Relaxed structures: AgNbO3/CaHfO3 on KTaO3(001)

Each layer is strained to the substrate's lattice, and an alloy is one ordered cell. In a superlattice, the layers' middles were held while the interfaces relaxed.

A superlattice of the two layers (Ag11Ca13Hf13Nb11O72), relaxed in r2SCAN:
120
Lattice="5.643 0 0 0 5.643 0 0 0 47.2916" pbc="T T T"
Hf 2.844 2.816 0.001
Nb 5.618 5.624 -0.001
O 3.983 0.983 0.195
O 4.582 3.87 0.18
Ag 0.021 2.703 1.933
Ag 2.791 5.509 1.945
O 0.397 5.625 1.923
O 2.409 2.808 2.005
O 4.402 1.523 3.621
O 4.096 4.348 3.616
Nb 2.853 2.555 3.885
Nb 5.623 5.39 3.898
O 1.608 1.186 4.172
O 1.227 4.029 4.168
O 5.267 0.028 5.827
O 3.198 2.863 5.836
Ag 0.02 2.714 5.86
Ag 2.803 5.53 5.866
O 1.41 1.412 7.507
O 1.412 4.233 7.507
Nb 0 0 7.775
Nb 2.821 2.821 7.775
O 4.231 1.41 8.044
O 4.233 4.231 8.044
O 0.391 0 9.719
O 2.43 2.822 9.719
Ag 5.622 2.82 9.719
Ag 2.843 5.641 9.719
O 4.231 1.41 11.395
O 4.233 4.231 11.395
Nb 0 0 11.663
Nb 2.821 2.821 11.663
O 1.41 1.412 11.931
O 1.412 4.233 11.931
Ag 2.8 0.002 13.607
O 5.252 0 13.607
Ag 0.021 2.823 13.607
O 3.213 2.821 13.607
O 1.537 1.267 15.264
O 1.276 4.087 15.284
Nb 0.015 0.196 15.549
Nb 2.802 3.016 15.542
O 4.387 1.55 15.816
O 4.068 4.369 15.818
Ag 2.795 0.084 17.439
O 2.434 2.714 17.487
Ag 0.036 2.882 17.46
O 0.368 5.581 17.488
O 4.407 3.998 19.098
O 4.035 1.138 19.215
Nb 5.611 0.14 19.444
Nb 2.863 2.996 19.418
O 1.674 4.413 19.75
O 1.25 1.485 19.764
O 3.251 2.663 21.294
O 5.169 5.423 21.311
Ca 2.807 0.301 21.387
Ag 0.027 2.952 21.483
O 1.203 1.659 22.991
O 1.847 4.624 23.034
Hf 2.832 2.845 23.381
Hf 0.06 5.595 23.375
O 4.023 1.168 23.707
O 4.508 4.002 23.883
Ca 2.907 5.41 25.295
O 0.583 0.196 25.359
Ca 5.594 2.545 25.356
O 2.258 3.009 25.355
O 3.967 1.127 26.9
O 4.534 3.933 26.942
Hf 2.835 2.818 27.356
Hf 0.008 5.632 27.357
O 1.148 1.673 27.79
O 1.693 4.493 27.796
Ca 2.762 0.25 29.347
Ca 0.064 3.069 29.339
O 3.404 2.604 29.352
O 5.067 5.436 29.351
O 1.13 1.69 30.914
O 1.692 4.512 30.914
Hf 0 0 31.347
Hf 2.821 2.821 31.347
O 3.951 1.131 31.78
O 4.513 3.953 31.78
O 0.579 0.209 33.34
Ca 5.586 2.568 33.34
O 2.242 3.031 33.34
Ca 2.879 5.39 33.34
O 3.951 1.131 34.901
O 4.513 3.953 34.901
Hf 0 0 35.333
Hf 2.821 2.821 35.333
O 1.13 1.69 35.766
O 1.692 4.512 35.766
Ca 2.764 0.253 37.326
O 3.401 2.612 37.326
Ca 0.057 3.075 37.326
O 5.064 5.434 37.326
O 1.13 1.682 38.887
O 1.691 4.504 38.888
Hf 2.822 2.814 39.319
Hf 5.642 5.636 39.317
O 3.953 1.125 39.757
O 4.512 3.948 39.761
O 0.581 0.193 41.315
Ca 5.581 2.554 41.324
O 2.242 3.013 41.313
Ca 2.884 5.371 41.32
O 3.952 1.105 42.884
O 4.516 3.931 42.903
Hf 2.81 2.791 43.305
Hf 0.016 5.62 43.297
O 1.106 1.686 43.73
O 1.713 4.508 43.723
Ca 2.777 0.199 45.334
O 3.357 2.572 45.296
Ca 0.033 3.034 45.339
O 5.126 5.424 45.325
O 1.185 1.457 46.829
O 1.581 4.35 46.811
